Relaxed surfaces of Au2GaGe3As (Fmm2)

Miller indices refer to the conventional cell with roughly a = 7.8 Å, b = 8.0 Å, c = 38.6 Å. A slab's termination, or an adsorbate's site, needn't be the most stable one. Unless it was free, the lattice is the bulk crystal's, which may come from another functional.

A (001) slab (4 As, 8 Au, 4 Ga and 12 Ge atoms), relaxed in RPBE with the first 16 atoms held:
28
Lattice="5.7271 0 0 -0.1405 5.7254 0 0 0 31.8712" pbc="T T F"
As 2.864 0 10.807
As -0.07 2.863 10.807
Ge 4.252 1.44 12.35
Ge 1.335 4.286 12.35
Ge 0 0 13.791
Ge 2.793 2.863 13.816
Ge 1.391 1.425 15.289
Ge 4.196 4.3 15.289
Ge 2.864 0 16.747
Ge -0.07 2.863 16.747
Ge 4.255 1.437 18.233
Ge 1.332 4.288 18.233
Ge 0 0 19.67
Ge 2.793 2.863 19.705
As 1.383 1.418 21.23
As 4.203 4.308 21.23
Au 2.864 0 7.353
Au -0.07 2.863 7.353
Au 0 0 7.541
Au 2.793 2.863 7.547
Ga 1.395 1.43 9.194
Ga 4.191 4.295 9.194
Ga 2.864 0 22.888
Ga -0.07 2.863 22.888
Au 3.802 1.879 24.38
Au 1.785 3.847 24.38
Au 0.969 0.993 24.556
Au 4.618 4.732 24.556

A (001) slab with OH added as an adsorbate (4 As, 8 Au, 4 Ga, 12 Ge, 1 H and 1 O atoms), relaxed in RPBE with the first 22 atoms held:
30
Lattice="5.7271 0 0 -0.1405 5.7254 0 0 0 31.8712" pbc="T T F"
Au 0.969 0.993 6.066
Au 4.618 4.732 6.066
Au 3.802 1.879 6.241
Au 1.785 3.847 6.241
Ga 2.864 0 7.733
Ga -0.07 2.863 7.733
As 1.383 1.418 9.391
As 4.203 4.308 9.391
Ge 2.793 2.863 10.916
Ge 0 0 10.951
Ge 4.255 1.437 12.388
Ge 1.332 4.288 12.388
Ge 2.864 0 13.874
Ge -0.07 2.863 13.874
Ge 1.391 1.425 15.332
Ge 4.196 4.3 15.332
Ge 0 0 16.83
Ge 2.793 2.863 16.805
Ge 4.252 1.44 18.271
Ge 1.335 4.286 18.271
As 2.864 0 19.814
As -0.07 2.863 19.814
Ga 1.488 1.518 21.383
Ga 4.124 4.225 21.387
Au 5.469 0.277 22.693
Au 3.447 2.248 22.832
Au 0.55 2.714 23.621
Au 2.917 5.143 23.625
O 1.407 4.244 24.968
H 0.724 4.908 25.172

A (001) slab with OH added as an adsorbate (4 As, 8 Au, 4 Ga, 12 Ge, 1 H and 1 O atoms), relaxed in RPBE with the first 22 atoms held:
30
Lattice="5.7271 0 0 -0.1405 5.7254 0 0 0 31.8712" pbc="T T F"
Au 0.969 0.993 6.066
Au 4.618 4.732 6.066
Au 3.802 1.879 6.241
Au 1.785 3.847 6.241
Ga 2.864 0 7.733
Ga -0.07 2.863 7.733
As 1.383 1.418 9.391
As 4.203 4.308 9.391
Ge 2.793 2.863 10.916
Ge 0 0 10.951
Ge 4.255 1.437 12.388
Ge 1.332 4.288 12.388
Ge 2.864 0 13.874
Ge -0.07 2.863 13.874
Ge 1.391 1.425 15.332
Ge 4.196 4.3 15.332
Ge 0 0 16.83
Ge 2.793 2.863 16.805
Ge 4.252 1.44 18.271
Ge 1.335 4.286 18.271
As 2.864 0 19.814
As -0.07 2.863 19.814
Ga 1.552 1.591 21.438
Ga 4.003 4.102 21.427
Au 5.584 5.723 22.886
Au 2.873 0.007 23.188
Au -0.063 2.873 23.188
Au 2.81 2.88 23.318
O 2.482 2.543 25.368
H 3.072 3.148 25.851

A (001) slab with OH added as an adsorbate (4 As, 8 Au, 4 Ga, 12 Ge, 1 H and 1 O atoms), relaxed in RPBE with the first 22 atoms held:
30
Lattice="5.7271 0 0 -0.1405 5.7254 0 0 0 31.8712" pbc="T T F"
Au 0.969 0.993 6.066
Au 4.618 4.732 6.066
Au 3.802 1.879 6.241
Au 1.785 3.847 6.241
Ga 2.864 0 7.733
Ga -0.07 2.863 7.733
As 1.383 1.418 9.391
As 4.203 4.308 9.391
Ge 2.793 2.863 10.916
Ge 0 0 10.951
Ge 4.255 1.437 12.388
Ge 1.332 4.288 12.388
Ge 2.864 0 13.874
Ge -0.07 2.863 13.874
Ge 1.391 1.425 15.332
Ge 4.196 4.3 15.332
Ge 0 0 16.83
Ge 2.793 2.863 16.805
Ge 4.252 1.44 18.271
Ge 1.335 4.286 18.271
As 2.864 0 19.814
As -0.07 2.863 19.814
Ga 1.233 1.264 21.438
Ga 4.379 4.487 21.426
Au 2.796 2.866 22.877
Au 5.65 2.853 23.186
Au 2.713 5.718 23.186
Au 5.565 5.703 23.323
O 0.322 0.33 25.369
H 5.328 5.461 25.877

A (001) slab with OH added as an adsorbate (4 As, 8 Au, 4 Ga, 12 Ge, 1 H and 1 O atoms), relaxed in RPBE with the first 22 atoms held:
30
Lattice="5.7271 0 0 -0.1405 5.7254 0 0 0 31.8712" pbc="T T F"
Au 2.864 0 6.103
Au -0.07 2.863 6.103
Au 0 0 6.291
Au 2.793 2.863 6.297
Ga 1.395 1.43 7.944
Ga 4.191 4.295 7.944
As 2.864 0 9.557
As -0.07 2.863 9.557
Ge 4.252 1.44 11.1
Ge 1.335 4.286 11.1
Ge 0 0 12.541
Ge 2.793 2.863 12.566
Ge 1.391 1.425 14.039
Ge 4.196 4.3 14.039
Ge 2.864 0 15.497
Ge -0.07 2.863 15.497
Ge 4.255 1.437 16.983
Ge 1.332 4.288 16.983
Ge 0 0 18.42
Ge 2.793 2.863 18.455
As 1.383 1.418 19.98
As 4.203 4.308 19.98
Ga 3.02 0.155 21.636
Ga 5.506 2.702 21.636
Au 1.79 3.842 22.943
Au 1.042 0.944 23.282
Au 4.668 4.66 23.282
Au 3.911 1.772 23.426
O 3.548 2.126 25.46
H 4.144 1.545 25.965

A (001) slab (4 As, 8 Au, 4 Ga and 12 Ge atoms), relaxed in RPBE with the first 22 atoms held:
28
Lattice="5.7271 0 0 -0.1405 5.7254 0 0 0 31.8712" pbc="T T F"
Au 0.969 0.993 6.066
Au 4.618 4.732 6.066
Au 3.802 1.879 6.241
Au 1.785 3.847 6.241
Ga 2.864 0 7.733
Ga -0.07 2.863 7.733
As 1.383 1.418 9.391
As 4.203 4.308 9.391
Ge 2.793 2.863 10.916
Ge 0 0 10.951
Ge 4.255 1.437 12.388
Ge 1.332 4.288 12.388
Ge 2.864 0 13.874
Ge -0.07 2.863 13.874
Ge 1.391 1.425 15.332
Ge 4.196 4.3 15.332
Ge 0 0 16.83
Ge 2.793 2.863 16.805
Ge 4.252 1.44 18.271
Ge 1.335 4.286 18.271
As 2.864 0 19.814
As -0.07 2.863 19.814
Ga 1.382 1.416 21.476
Ga 4.182 4.29 21.475
Au 5.241 0.45 22.941
Au 3.229 2.414 22.946
Au 0.337 3.291 23.13
Au 2.273 5.275 23.121
